Relaxed structures from a DFT study of an adlayer of PF3 on Ni/Si-terminated NiSi(010) (axes b < a < c)

They can include metastable forms and reference structures, such as a clean host or a free molecule. Learned potentials proposed many of the starting structures, and made any amorphous part.

A slab (F3Ni40PSi40), relaxed in rev-vdW-DF2 with the first 32 atoms held:
84
Lattice="11.2008 0 0 -5.6004 10.3126 0 0 0 22.5" pbc="T T F"
Ni 1.742 0.04 6
Ni 7.342 0.04 6
Si -0.473 0.931 6
Si 5.128 0.931 6
Ni 1.058 2.618 6
Ni 6.659 2.618 6
Si 3.273 3.509 6
Si 8.873 3.509 6
Ni 1.742 5.196 6
Ni 7.343 5.196 6
Si -0.473 6.087 6
Si 5.128 6.087 6
Ni 1.058 7.774 6
Ni 6.659 7.774 6
Si -2.328 8.666 6
Si 3.273 8.666 6
Si 2.328 1.647 7.682
Si 7.928 1.647 7.682
Ni -1.058 2.538 7.682
Ni 4.542 2.538 7.682
Si 0.473 4.225 7.682
Si 6.073 4.225 7.682
Ni -1.742 5.117 7.682
Ni 3.858 5.117 7.682
Si -3.273 6.803 7.682
Si 2.328 6.803 7.682
Ni -1.058 7.695 7.682
Ni 4.542 7.695 7.682
Si 0.473 9.382 7.682
Si 6.073 9.382 7.682
Ni -1.742 10.273 7.682
Ni 3.858 10.273 7.682
Si 5.148 0.929 9.337
Ni 1.051 2.634 9.347
Ni 6.669 2.63 9.348
Si 3.244 3.516 9.338
Si 5.147 6.101 9.336
Si -2.341 8.68 9.345
Si 3.261 8.67 9.345
Ni 7.347 0.047 9.353
Ni 1.739 0.062 9.375
Si -0.468 0.954 9.351
Si 8.883 3.511 9.365
Ni 1.736 5.203 9.375
Ni 7.355 5.203 9.357
Si -0.461 6.082 9.354
Ni 1.054 7.786 9.355
Ni 6.658 7.789 9.352
Si 7.912 1.635 11.047
Ni 4.535 2.542 10.962
Si 6.058 4.227 11.02
Ni -1.714 5.118 11.044
Ni 3.872 5.141 10.99
Si -3.256 6.796 11.038
Si 2.326 6.809 11.044
Ni -1.068 7.703 11.006
Ni 4.514 7.704 11.028
Si 0.461 9.385 11.04
Si 6.065 9.357 11.027
Ni -1.728 10.294 11.018
Ni 3.869 10.284 11.011
Si 2.321 1.686 11.079
Ni -1.071 2.532 11.083
Si 0.493 4.159 11.087
Ni 1.754 0.056 12.55
Ni 7.325 0.076 12.593
Si -0.363 0.871 12.63
Ni 6.611 2.657 12.576
Si 3.3 3.509 12.635
Si 8.726 3.502 12.637
Ni 1.768 5.214 12.571
Ni 7.309 5.241 12.574
Si -0.372 6.093 12.638
Ni 1.062 7.824 12.587
Ni 6.666 7.805 12.576
Si 5.179 0.909 12.672
Si 5.185 6.078 12.662
Si -2.393 8.633 12.657
Si 3.197 8.658 12.68
Ni 1.122 2.638 12.839
P 0.769 2.953 14.904
F -0.657 3.378 15.45
F 1.623 4.032 15.685
F 1.021 1.744 15.891

A slab (F3Ni40PSi40), relaxed in rev-vdW-DF2 with the first 32 atoms held:
84
Lattice="11.2008 0 0 -5.6004 10.3126 0 0 0 22.5" pbc="T T F"
Ni 1.742 0.04 6
Ni 7.342 0.04 6
Si -0.473 0.931 6
Si 5.128 0.931 6
Ni 1.058 2.618 6
Ni 6.659 2.618 6
Si 3.273 3.509 6
Si 8.873 3.509 6
Ni 1.742 5.196 6
Ni 7.343 5.196 6
Si -0.473 6.087 6
Si 5.128 6.087 6
Ni 1.058 7.774 6
Ni 6.659 7.774 6
Si -2.328 8.666 6
Si 3.273 8.666 6
Si 2.328 1.647 7.682
Si 7.928 1.647 7.682
Ni -1.058 2.538 7.682
Ni 4.542 2.538 7.682
Si 0.473 4.225 7.682
Si 6.073 4.225 7.682
Ni -1.742 5.117 7.682
Ni 3.858 5.117 7.682
Si -3.273 6.803 7.682
Si 2.328 6.803 7.682
Ni -1.058 7.695 7.682
Ni 4.542 7.695 7.682
Si 0.473 9.382 7.682
Si 6.073 9.382 7.682
Ni -1.742 10.273 7.682
Ni 3.858 10.273 7.682
Si 5.147 0.945 9.336
Si 3.262 3.514 9.345
Si 8.86 3.523 9.345
Si -0.453 6.086 9.337
Ni 1.068 7.786 9.348
Ni 6.652 7.79 9.347
Si -2.356 8.672 9.338
Ni 1.736 0.047 9.375
Ni 7.355 0.047 9.357
Si -0.461 0.926 9.354
Ni 1.054 2.63 9.355
Ni 6.658 2.633 9.352
Ni 1.746 5.203 9.353
Ni 7.34 5.219 9.375
Si 5.132 6.11 9.351
Si 3.283 8.667 9.365
Si 7.945 1.64 11.038
Si 2.326 1.653 11.044
Ni -1.068 2.547 11.006
Ni 4.514 2.547 11.028
Si 0.461 4.229 11.04
Si 6.065 4.201 11.027
Ni -1.728 5.138 11.018
Ni 3.869 5.127 11.011
Si 2.312 6.791 11.046
Ni -1.065 7.698 10.962
Si 0.457 9.383 11.02
Ni -1.728 10.298 10.989
Ni 3.887 10.274 11.044
Si -3.28 6.842 11.079
Ni 4.53 7.688 11.083
Si 6.093 9.315 11.086
Ni 1.768 0.057 12.57
Ni 7.308 0.085 12.573
Si -0.372 0.936 12.638
Ni 6.666 2.649 12.576
Ni 1.063 2.668 12.587
Ni 1.725 5.232 12.594
Ni 7.355 5.212 12.55
Si 5.237 6.028 12.632
Ni 1.01 7.813 12.575
Si -2.3 8.665 12.635
Si 3.125 8.659 12.636
Si 5.185 0.922 12.662
Si 3.197 3.502 12.68
Si 8.808 3.477 12.657
Si -0.421 6.065 12.672
Ni 6.722 7.795 12.838
P 6.364 8.115 14.9
F 4.935 8.543 15.44
F -3.986 9.194 15.681
F 6.61 6.908 15.893

A slab (F3Ni40PSi40), relaxed in rev-vdW-DF2 with the first 32 atoms held:
84
Lattice="11.2008 0 0 -5.6004 10.3126 0 0 0 22.5" pbc="T T F"
Ni 1.742 0.04 6
Ni 7.342 0.04 6
Si -0.473 0.931 6
Si 5.128 0.931 6
Ni 1.058 2.618 6
Ni 6.659 2.618 6
Si 3.273 3.509 6
Si 8.873 3.509 6
Ni 1.742 5.196 6
Ni 7.343 5.196 6
Si -0.473 6.087 6
Si 5.128 6.087 6
Ni 1.058 7.774 6
Ni 6.659 7.774 6
Si -2.328 8.666 6
Si 3.273 8.666 6
Si 2.328 1.647 7.682
Si 7.928 1.647 7.682
Ni -1.058 2.538 7.682
Ni 4.542 2.538 7.682
Si 0.473 4.225 7.682
Si 6.073 4.225 7.682
Ni -1.742 5.117 7.682
Ni 3.858 5.117 7.682
Si -3.273 6.803 7.682
Si 2.328 6.803 7.682
Ni -1.058 7.695 7.682
Ni 4.542 7.695 7.682
Si 0.473 9.382 7.682
Si 6.073 9.382 7.682
Ni -1.742 10.273 7.682
Ni 3.858 10.273 7.682
Si 5.147 0.945 9.336
Si 3.262 3.514 9.346
Si 8.86 3.523 9.345
Si -0.453 6.086 9.337
Ni 1.068 7.786 9.348
Ni 6.652 7.79 9.347
Si -2.356 8.672 9.338
Ni 1.736 0.047 9.375
Ni 7.355 0.047 9.357
Si -0.461 0.926 9.354
Ni 1.054 2.63 9.355
Ni 6.658 2.633 9.352
Ni 1.746 5.204 9.353
Ni 7.339 5.219 9.375
Si 5.132 6.11 9.351
Si 3.283 8.667 9.365
Si 7.945 1.64 11.038
Si 2.326 1.653 11.044
Ni -1.068 2.547 11.006
Ni 4.514 2.548 11.028
Si 0.461 4.229 11.04
Si 6.065 4.201 11.027
Ni -1.728 5.138 11.018
Ni 3.869 5.128 11.011
Si 2.311 6.791 11.047
Ni -1.065 7.698 10.961
Si 0.458 9.383 11.02
Ni -1.728 10.298 10.989
Ni 3.887 10.274 11.045
Si -3.28 6.842 11.079
Ni 4.53 7.688 11.083
Si 6.093 9.315 11.086
Ni 1.768 0.057 12.571
Ni 7.308 0.085 12.574
Si -0.371 0.937 12.637
Ni 6.666 2.649 12.576
Ni 1.063 2.668 12.587
Ni 1.724 5.232 12.594
Ni 7.355 5.213 12.55
Si 5.238 6.028 12.631
Ni 1.01 7.813 12.576
Si -2.299 8.665 12.635
Si 3.125 8.658 12.637
Si 5.185 0.922 12.662
Si 3.198 3.502 12.68
Si 8.808 3.477 12.657
Si -0.422 6.065 12.672
Ni 6.723 7.794 12.839
P 6.368 8.12 14.902
F 4.95 8.583 15.44
F -3.955 9.177 15.686
F 6.583 6.907 15.894

A slab (F3Ni40PSi40), relaxed in rev-vdW-DF2 with the first 32 atoms held:
84
Lattice="11.2008 0 0 -5.6004 10.3126 0 0 0 22.5" pbc="T T F"
Ni 1.742 0.04 6
Ni 7.342 0.04 6
Si -0.473 0.931 6
Si 5.128 0.931 6
Ni 1.058 2.618 6
Ni 6.659 2.618 6
Si 3.273 3.509 6
Si 8.873 3.509 6
Ni 1.742 5.196 6
Ni 7.343 5.196 6
Si -0.473 6.087 6
Si 5.128 6.087 6
Ni 1.058 7.774 6
Ni 6.659 7.774 6
Si -2.328 8.666 6
Si 3.273 8.666 6
Si 2.328 1.647 7.682
Si 7.928 1.647 7.682
Ni -1.058 2.538 7.682
Ni 4.542 2.538 7.682
Si 0.473 4.225 7.682
Si 6.073 4.225 7.682
Ni -1.742 5.117 7.682
Ni 3.858 5.117 7.682
Si -3.273 6.803 7.682
Si 2.328 6.803 7.682
Ni -1.058 7.695 7.682
Ni 4.542 7.695 7.682
Si 0.473 9.382 7.682
Si 6.073 9.382 7.682
Ni -1.742 10.273 7.682
Ni 3.858 10.273 7.682
Ni 1.736 0.048 9.344
Ni 7.354 0.052 9.347
Si 5.162 0.937 9.335
Si 3.256 3.523 9.335
Si -0.457 6.102 9.345
Si 5.144 6.093 9.342
Si -2.345 8.662 9.337
Si -0.48 0.935 9.365
Ni 1.048 2.629 9.357
Ni 6.671 2.629 9.376
Si 8.869 3.504 9.359
Ni 1.744 5.208 9.354
Ni 7.352 5.204 9.355
Ni 1.065 7.801 9.376
Ni 6.658 7.786 9.352
Si 3.272 8.688 9.351
Si 2.343 1.648 11.019
Ni 4.53 2.558 10.984
Si 0.456 4.215 11.039
Si 6.069 4.233 11.039
Ni -1.73 5.129 11.011
Ni 3.886 5.13 11.022
Si -3.261 6.809 11.041
Si 2.335 6.782 11.03
Ni -1.071 7.712 11.017
Ni 4.534 7.705 11.008
Si 6.094 9.369 11.043
Ni -1.735 10.277 10.956
Si 7.909 1.577 11.089
Ni -1.085 2.534 11.053
Si 0.479 9.419 11.078
Ni 3.876 10.269 11.085
Ni 1.796 0.075 12.576
Si -0.318 0.922 12.634
Si 5.091 0.928 12.633
Ni 6.623 2.635 12.566
Ni 1.098 2.663 12.576
Si 8.759 3.514 12.633
Ni 1.738 5.224 12.574
Ni 7.331 5.246 12.584
Ni 1.046 7.793 12.556
Ni 6.676 7.816 12.593
Si 3.164 8.605 12.633
Si 3.22 3.498 12.66
Si -0.404 6.059 12.656
Si 5.197 6.088 12.674
Si -2.375 8.638 12.678
Ni 7.271 0.056 12.839
P 7.642 0.421 14.894
F 9.044 0.958 15.405
F 6.726 1.442 15.681
F 1.903 9.522 15.901

A slab (F3Ni40PSi40), relaxed in rev-vdW-DF2 with the first 32 atoms held:
84
Lattice="11.2008 0 0 -5.6004 10.3126 0 0 0 22.5" pbc="T T F"
Ni 1.742 0.04 6
Ni 7.342 0.04 6
Si -0.473 0.931 6
Si 5.128 0.931 6
Ni 1.058 2.618 6
Ni 6.659 2.618 6
Si 3.273 3.509 6
Si 8.873 3.509 6
Ni 1.742 5.196 6
Ni 7.343 5.196 6
Si -0.473 6.087 6
Si 5.128 6.087 6
Ni 1.058 7.774 6
Ni 6.659 7.774 6
Si -2.328 8.666 6
Si 3.273 8.666 6
Si 2.328 1.647 7.682
Si 7.928 1.647 7.682
Ni -1.058 2.538 7.682
Ni 4.542 2.538 7.682
Si 0.473 4.225 7.682
Si 6.073 4.225 7.682
Ni -1.742 5.117 7.682
Ni 3.858 5.117 7.682
Si -3.273 6.803 7.682
Si 2.328 6.803 7.682
Ni -1.058 7.695 7.682
Ni 4.542 7.695 7.682
Si 0.473 9.382 7.682
Si 6.073 9.382 7.682
Ni -1.742 10.273 7.682
Ni 3.858 10.273 7.682
Si -0.453 0.945 9.336
Si 3.26 3.523 9.345
Si 8.862 3.514 9.346
Si 5.148 6.085 9.337
Ni 1.051 7.79 9.347
Ni 6.669 7.786 9.347
Si 3.244 8.672 9.338
Ni 1.755 0.047 9.357
Ni 7.336 0.047 9.375
Si 5.139 0.926 9.354
Ni 1.058 2.633 9.352
Ni 6.654 2.63 9.355
Ni 1.739 5.219 9.375
Ni 7.347 5.204 9.353
Si -0.468 6.11 9.351
Si -2.317 8.667 9.365
Si 2.345 1.64 11.038
Si 7.927 1.653 11.044
Ni -1.086 2.548 11.028
Ni 4.532 2.547 11.006
Si 0.465 4.201 11.027
Si 6.061 4.229 11.04
Ni -1.731 5.127 11.011
Ni 3.872 5.138 11.018
Si -3.289 6.791 11.047
Ni 4.535 7.698 10.961
Si 6.058 9.383 11.02
Ni -1.714 10.274 11.046
Ni 3.872 10.298 10.989
Si 2.32 6.842 11.079
Ni -1.071 7.688 11.083
Si 0.493 9.315 11.087
Ni 1.708 0.084 12.574
Ni 7.369 0.057 12.571
Si 5.229 0.937 12.637
Ni 1.066 2.649 12.576
Ni 6.663 2.668 12.587
Ni 1.754 5.213 12.55
Ni 7.325 5.232 12.594
Si -0.363 6.028 12.631
Ni 6.61 7.813 12.576
Si -2.476 8.658 12.637
Si 3.301 8.665 12.635
Si -0.415 0.922 12.662
Si 3.207 3.477 12.657
Si 8.798 3.502 12.68
Si 5.178 6.065 12.672
Ni 1.123 7.794 12.84
P 0.767 8.12 14.902
F -0.645 8.605 15.436
F 1.658 9.163 15.69
F 0.959 6.903 15.894

A slab (F6Ni40P2Si40), relaxed in rev-vdW-DF2 with the first 32 atoms held:
88
Lattice="11.2008 0 0 -5.6004 10.3126 0 0 0 22.5" pbc="T T F"
Ni 1.742 0.04 6
Ni 7.342 0.04 6
Si -0.473 0.931 6
Si 5.128 0.931 6
Ni 1.058 2.618 6
Ni 6.659 2.618 6
Si 3.273 3.509 6
Si 8.873 3.509 6
Ni 1.742 5.196 6
Ni 7.343 5.196 6
Si -0.473 6.087 6
Si 5.128 6.087 6
Ni 1.058 7.774 6
Ni 6.659 7.774 6
Si -2.328 8.666 6
Si 3.273 8.666 6
Si 2.328 1.647 7.682
Si 7.928 1.647 7.682
Ni -1.058 2.538 7.682
Ni 4.542 2.538 7.682
Si 0.473 4.225 7.682
Si 6.073 4.225 7.682
Ni -1.742 5.117 7.682
Ni 3.858 5.117 7.682
Si -3.273 6.803 7.682
Si 2.328 6.803 7.682
Ni -1.058 7.695 7.682
Ni 4.542 7.695 7.682
Si 0.473 9.382 7.682
Si 6.073 9.382 7.682
Ni -1.742 10.273 7.682
Ni 3.858 10.273 7.682
Si 5.159 0.936 9.322
Ni 1.045 2.631 9.346
Ni 6.669 2.632 9.344
Si 3.238 3.512 9.331
Si -0.453 6.07 9.342
Si 5.141 6.117 9.338
Ni 1.065 7.784 9.343
Ni 6.652 7.792 9.342
Si -2.364 8.679 9.33
Ni 7.358 0.045 9.353
Ni 1.726 0.06 9.395
Si -0.47 0.939 9.357
Si 8.877 3.519 9.357
Ni 1.735 5.201 9.37
Ni 7.348 5.218 9.376
Si 3.282 8.668 9.362
Ni -1.059 7.697 10.937
Si 7.919 1.627 11.045
Ni 4.525 2.544 10.96
Si 6.055 4.212 11.008
Ni -1.72 5.128 11.043
Ni 3.862 5.141 10.968
Si 2.302 6.803 11.046
Si 0.451 9.391 11.015
Ni -1.731 10.308 10.975
Ni 3.882 10.274 11.046
Si 2.316 1.697 11.078
Ni -1.066 2.537 11.064
Si 0.49 4.166 11.086
Si -3.271 6.84 11.076
Ni 4.518 7.691 11.085
Si 6.101 9.289 11.08
Ni 1.792 0.043 12.544
Ni 7.318 5.229 12.547
Ni 7.288 0.083 12.586
Si -0.32 0.903 12.587
Ni 6.606 2.65 12.568
Si 3.314 3.522 12.647
Si 8.727 3.489 12.619
Ni 1.757 5.215 12.581
Si 5.205 6.037 12.632
Si -0.398 6.087 12.644
Ni 1.008 7.829 12.579
Si -2.276 8.653 12.625
Si 5.151 0.906 12.671
Si 3.127 8.665 12.654
Ni 6.733 7.793 12.839
Ni 1.134 2.649 12.851
P 0.752 2.977 14.911
P 6.385 8.125 14.906
F -0.639 3.549 15.41
F 5.048 8.806 15.419
F 1.689 3.955 15.725
F -3.796 9.022 15.713
F 0.836 1.743 15.896
F 6.378 6.886 15.889

A slab (F6Ni40P2Si40), relaxed in rev-vdW-DF2 with the first 32 atoms held:
88
Lattice="11.2008 0 0 -5.6004 10.3126 0 0 0 22.5" pbc="T T F"
Ni 1.742 0.04 6
Ni 7.342 0.04 6
Si -0.473 0.931 6
Si 5.128 0.931 6
Ni 1.058 2.618 6
Ni 6.659 2.618 6
Si 3.273 3.509 6
Si 8.873 3.509 6
Ni 1.742 5.196 6
Ni 7.343 5.196 6
Si -0.473 6.087 6
Si 5.128 6.087 6
Ni 1.058 7.774 6
Ni 6.659 7.774 6
Si -2.328 8.666 6
Si 3.273 8.666 6
Si 2.328 1.647 7.682
Si 7.928 1.647 7.682
Ni -1.058 2.538 7.682
Ni 4.542 2.538 7.682
Si 0.473 4.225 7.682
Si 6.073 4.225 7.682
Ni -1.742 5.117 7.682
Ni 3.858 5.117 7.682
Si -3.273 6.803 7.682
Si 2.328 6.803 7.682
Ni -1.058 7.695 7.682
Ni 4.542 7.695 7.682
Si 0.473 9.382 7.682
Si 6.073 9.382 7.682
Ni -1.742 10.273 7.682
Ni 3.858 10.273 7.682
Ni 1.746 0.048 9.347
Si -0.445 0.933 9.33
Si 5.134 0.954 9.347
Ni 6.649 2.632 9.346
Si 8.831 3.505 9.32
Ni 1.763 5.206 9.344
Si -0.427 6.101 9.318
Si -2.346 8.675 9.331
Ni 7.344 0.061 9.373
Ni 1.078 2.643 9.366
Si 3.291 3.523 9.366
Ni 7.324 5.203 9.362
Si 5.123 6.078 9.364
Ni 1.07 7.788 9.372
Ni 6.645 7.784 9.355
Si 3.262 8.667 9.351
Ni -1.057 2.555 10.94
Ni -1.737 5.135 10.909
Si 2.304 1.61 11.038
Si -3.264 6.814 11.019
Ni -1.082 7.713 10.991
Ni 4.523 7.689 11.03
Si 0.468 9.369 11.026
Si 6.052 9.38 11.038
Ni -1.724 10.285 11.011
Ni 3.867 10.296 10.999
Si 7.935 1.698 11.075
Ni 4.532 2.538 11.084
Si 6.123 4.149 11.094
Si 0.474 4.275 11.058
Ni 3.888 5.104 11.095
Si 2.314 6.724 11.085
Ni 7.355 0.074 12.547
Ni 1.717 0.068 12.593
Si 5.241 0.888 12.634
Ni 0.985 2.642 12.55
Si 3.076 3.476 12.588
Si 8.953 3.507 12.645
Ni 7.429 5.216 12.564
Si -0.538 6.081 12.633
Si 5.302 6.095 12.606
Ni 1.026 7.783 12.559
Ni 6.698 7.831 12.578
Si 3.172 8.652 12.614
Si -0.438 0.893 12.667
Si -2.379 8.663 12.676
Ni 6.753 2.647 12.841
Ni 1.635 5.226 12.85
P 6.332 3.01 14.885
P 2.021 5.62 14.897
F 4.883 3.479 15.341
F 3.418 6.191 15.38
F 7.165 4.092 15.682
F 1.096 6.639 15.674
F 6.501 1.826 15.918
F 1.911 4.424 15.923

A slab (F6Ni40P2Si40), relaxed in rev-vdW-DF2 with the first 32 atoms held:
88
Lattice="11.2008 0 0 -5.6004 10.3126 0 0 0 22.5" pbc="T T F"
Ni 1.742 0.04 6
Ni 7.342 0.04 6
Si -0.473 0.931 6
Si 5.128 0.931 6
Ni 1.058 2.618 6
Ni 6.659 2.618 6
Si 3.273 3.509 6
Si 8.873 3.509 6
Ni 1.742 5.196 6
Ni 7.343 5.196 6
Si -0.473 6.087 6
Si 5.128 6.087 6
Ni 1.058 7.774 6
Ni 6.659 7.774 6
Si -2.328 8.666 6
Si 3.273 8.666 6
Si 2.328 1.647 7.682
Si 7.928 1.647 7.682
Ni -1.058 2.538 7.682
Ni 4.542 2.538 7.682
Si 0.473 4.225 7.682
Si 6.073 4.225 7.682
Ni -1.742 5.117 7.682
Ni 3.858 5.117 7.682
Si -3.273 6.803 7.682
Si 2.328 6.803 7.682
Ni -1.058 7.695 7.682
Ni 4.542 7.695 7.682
Si 0.473 9.382 7.682
Si 6.073 9.382 7.682
Ni -1.742 10.273 7.682
Ni 3.858 10.273 7.682
Si -0.452 0.914 9.341
Si 5.141 0.96 9.338
Ni 1.065 2.628 9.342
Ni 6.652 2.635 9.342
Si 8.837 3.522 9.331
Si -0.442 6.092 9.322
Ni 1.069 7.788 9.344
Ni 6.645 7.787 9.346
Si -2.363 8.668 9.331
Ni 1.735 0.045 9.37
Ni 7.348 0.061 9.376
Si 3.282 3.512 9.362
Ni 1.757 5.202 9.354
Ni 7.327 5.216 9.395
Si 5.129 6.095 9.358
Si 3.276 8.675 9.357
Ni -1.059 2.539 10.937
Si 2.301 1.647 11.046
Si 0.451 4.233 11.015
Ni 3.882 5.117 11.048
Ni -1.731 5.152 10.975
Si 2.32 6.785 11.046
Ni -1.075 7.701 10.961
Si 0.456 9.368 11.008
Ni -1.738 10.298 10.968
Ni 3.879 10.284 11.039
Si 7.929 1.684 11.076
Ni 4.517 2.534 11.085
Si 6.101 4.131 11.08
Si -3.283 6.854 11.078
Ni 4.535 7.694 11.064
Si 6.09 9.323 11.086
Ni 7.319 0.073 12.549
Ni 7.394 5.198 12.542
Ni 1.756 0.06 12.581
Si -0.402 0.927 12.648
Si 5.206 0.88 12.632
Ni 1.005 2.671 12.58
Si 8.926 3.495 12.625
Ni 1.688 5.239 12.585
Si 5.285 6.061 12.582
Ni 1.007 7.807 12.569
Si 3.129 8.647 12.622
Si -2.286 8.68 12.648
Si 3.125 3.506 12.654
Si -0.448 6.064 12.67
Ni 6.733 2.636 12.84
Ni 6.735 7.806 12.851
P 6.373 2.98 14.903
P 6.372 8.108 14.917
F 5.084 3.765 15.394
F 4.944 8.539 15.454
F 7.445 3.792 15.731
F -3.973 9.173 15.712
F 6.246 1.746 15.884
F 6.606 6.887 15.893

A slab (F6Ni40P2Si40), relaxed in rev-vdW-DF2 with the first 32 atoms held:
88
Lattice="11.2008 0 0 -5.6004 10.3126 0 0 0 22.5" pbc="T T F"
Ni 1.742 0.04 6
Ni 7.342 0.04 6
Si -0.473 0.931 6
Si 5.128 0.931 6
Ni 1.058 2.618 6
Ni 6.659 2.618 6
Si 3.273 3.509 6
Si 8.873 3.509 6
Ni 1.742 5.196 6
Ni 7.343 5.196 6
Si -0.473 6.087 6
Si 5.128 6.087 6
Ni 1.058 7.774 6
Ni 6.659 7.774 6
Si -2.328 8.666 6
Si 3.273 8.666 6
Si 2.328 1.647 7.682
Si 7.928 1.647 7.682
Ni -1.058 2.538 7.682
Ni 4.542 2.538 7.682
Si 0.473 4.225 7.682
Si 6.073 4.225 7.682
Ni -1.742 5.117 7.682
Ni 3.858 5.117 7.682
Si -3.273 6.803 7.682
Si 2.328 6.803 7.682
Ni -1.058 7.695 7.682
Ni 4.542 7.695 7.682
Si 0.473 9.382 7.682
Si 6.073 9.382 7.682
Ni -1.742 10.273 7.682
Ni 3.858 10.273 7.682
Ni 1.745 0.048 9.347
Si -0.444 0.933 9.33
Si 5.134 0.954 9.347
Ni 6.648 2.632 9.346
Si 8.83 3.504 9.319
Ni 1.764 5.206 9.344
Si -0.426 6.101 9.317
Si -2.347 8.675 9.331
Ni 7.344 0.061 9.373
Ni 1.079 2.643 9.366
Si 3.292 3.524 9.367
Ni 7.324 5.203 9.362
Si 5.122 6.078 9.365
Ni 1.071 7.788 9.373
Ni 6.644 7.784 9.356
Si 3.262 8.667 9.352
Ni -1.057 2.555 10.939
Ni -1.737 5.134 10.908
Si 2.303 1.611 11.039
Si -3.263 6.814 11.019
Ni -1.082 7.714 10.991
Ni 4.522 7.689 11.033
Si 0.467 9.37 11.027
Si 6.052 9.379 11.039
Ni -1.725 10.286 11.008
Ni 3.867 10.296 11
Si 7.934 1.698 11.075
Ni 4.531 2.538 11.085
Si 6.124 4.149 11.094
Si 0.475 4.274 11.057
Ni 3.888 5.104 11.097
Si 2.314 6.723 11.086
Ni 7.353 0.076 12.549
Ni 1.718 0.068 12.593
Si 5.236 0.888 12.637
Ni 0.984 2.643 12.553
Si 3.077 3.475 12.592
Si 8.953 3.505 12.644
Ni 7.431 5.215 12.564
Si -0.54 6.079 12.631
Si 5.305 6.093 12.606
Ni 1.023 7.783 12.559
Ni 6.7 7.831 12.578
Si 3.168 8.653 12.612
Si -0.438 0.893 12.668
Si -2.377 8.665 12.676
Ni 6.752 2.646 12.841
Ni 1.633 5.226 12.849
P 6.345 3.002 14.889
P 2.018 5.627 14.895
F 4.926 3.545 15.355
F 3.404 6.233 15.369
F 7.237 4.026 15.698
F 1.072 6.623 15.677
F 6.449 1.797 15.906
F 1.945 4.429 15.922

A slab (F9Ni40P3Si40), relaxed in rev-vdW-DF2 with the first 32 atoms held:
92
Lattice="11.2008 0 0 -5.6004 10.3126 0 0 0 22.5" pbc="T T F"
Ni 1.742 0.04 6
Ni 7.342 0.04 6
Si -0.473 0.931 6
Si 5.128 0.931 6
Ni 1.058 2.618 6
Ni 6.659 2.618 6
Si 3.273 3.509 6
Si 8.873 3.509 6
Ni 1.742 5.196 6
Ni 7.343 5.196 6
Si -0.473 6.087 6
Si 5.128 6.087 6
Ni 1.058 7.774 6
Ni 6.659 7.774 6
Si -2.328 8.666 6
Si 3.273 8.666 6
Si 2.328 1.647 7.682
Si 7.928 1.647 7.682
Ni -1.058 2.538 7.682
Ni 4.542 2.538 7.682
Si 0.473 4.225 7.682
Si 6.073 4.225 7.682
Ni -1.742 5.117 7.682
Ni 3.858 5.117 7.682
Si -3.273 6.803 7.682
Si 2.328 6.803 7.682
Ni -1.058 7.695 7.682
Ni 4.542 7.695 7.682
Si 0.473 9.382 7.682
Si 6.073 9.382 7.682
Ni -1.742 10.273 7.682
Ni 3.858 10.273 7.682
Ni 7.368 0.048 9.343
Si 5.188 0.935 9.3
Ni 1.034 2.629 9.344
Si 3.227 3.519 9.313
Si -0.446 6.074 9.336
Si 5.14 6.116 9.336
Ni 6.647 7.789 9.341
Si -2.381 8.667 9.31
Ni 1.711 0.059 9.383
Si -0.488 0.932 9.367
Ni 6.683 2.631 9.364
Si 8.877 3.508 9.36
Ni 1.734 5.204 9.367
Ni 7.351 5.216 9.376
Ni 1.076 7.798 9.362
Si 3.293 8.681 9.366
Ni 4.527 2.551 10.914
Ni -1.051 7.712 10.914
Ni -1.742 10.304 10.887
Si 6.056 4.222 11.007
Ni -1.725 5.125 11.027
Ni 3.869 5.141 10.972
Si 2.296 6.782 11.041
Si 7.888 1.553 11.095
Si 2.321 1.704 11.054
Ni -1.078 2.521 11.078
Si 0.482 4.154 11.085
Si -3.256 6.85 11.072
Ni 4.522 7.697 11.087
Si 6.135 9.276 11.093
Si 0.462 9.441 11.051
Ni 3.888 10.262 11.106
Ni 1.856 0.05 12.541
Ni 6.565 2.626 12.547
Ni 7.321 5.243 12.544
Si -0.241 0.914 12.554
Si 5.014 0.917 12.642
Si 3.338 3.514 12.638
Si 8.695 3.498 12.576
Ni 1.754 5.202 12.577
Si -0.406 6.071 12.625
Si 5.211 6.052 12.64
Ni 0.981 7.82 12.554
Si 3.079 8.642 12.61
Si -2.224 8.652 12.634
Ni 7.204 0.072 12.849
Ni 6.769 7.8 12.842
Ni 1.168 2.657 12.856
P 7.629 0.494 14.882
P 0.767 3.037 14.903
P 6.371 8.156 14.895
F 9.036 1.098 15.302
F -0.605 3.683 15.36
F 5 8.816 15.351
F 6.717 1.51 15.677
F 1.733 3.994 15.707
F -3.86 9.095 15.716
F 0.785 1.826 15.918
F 6.358 6.939 15.904
F 1.982 9.627 15.931
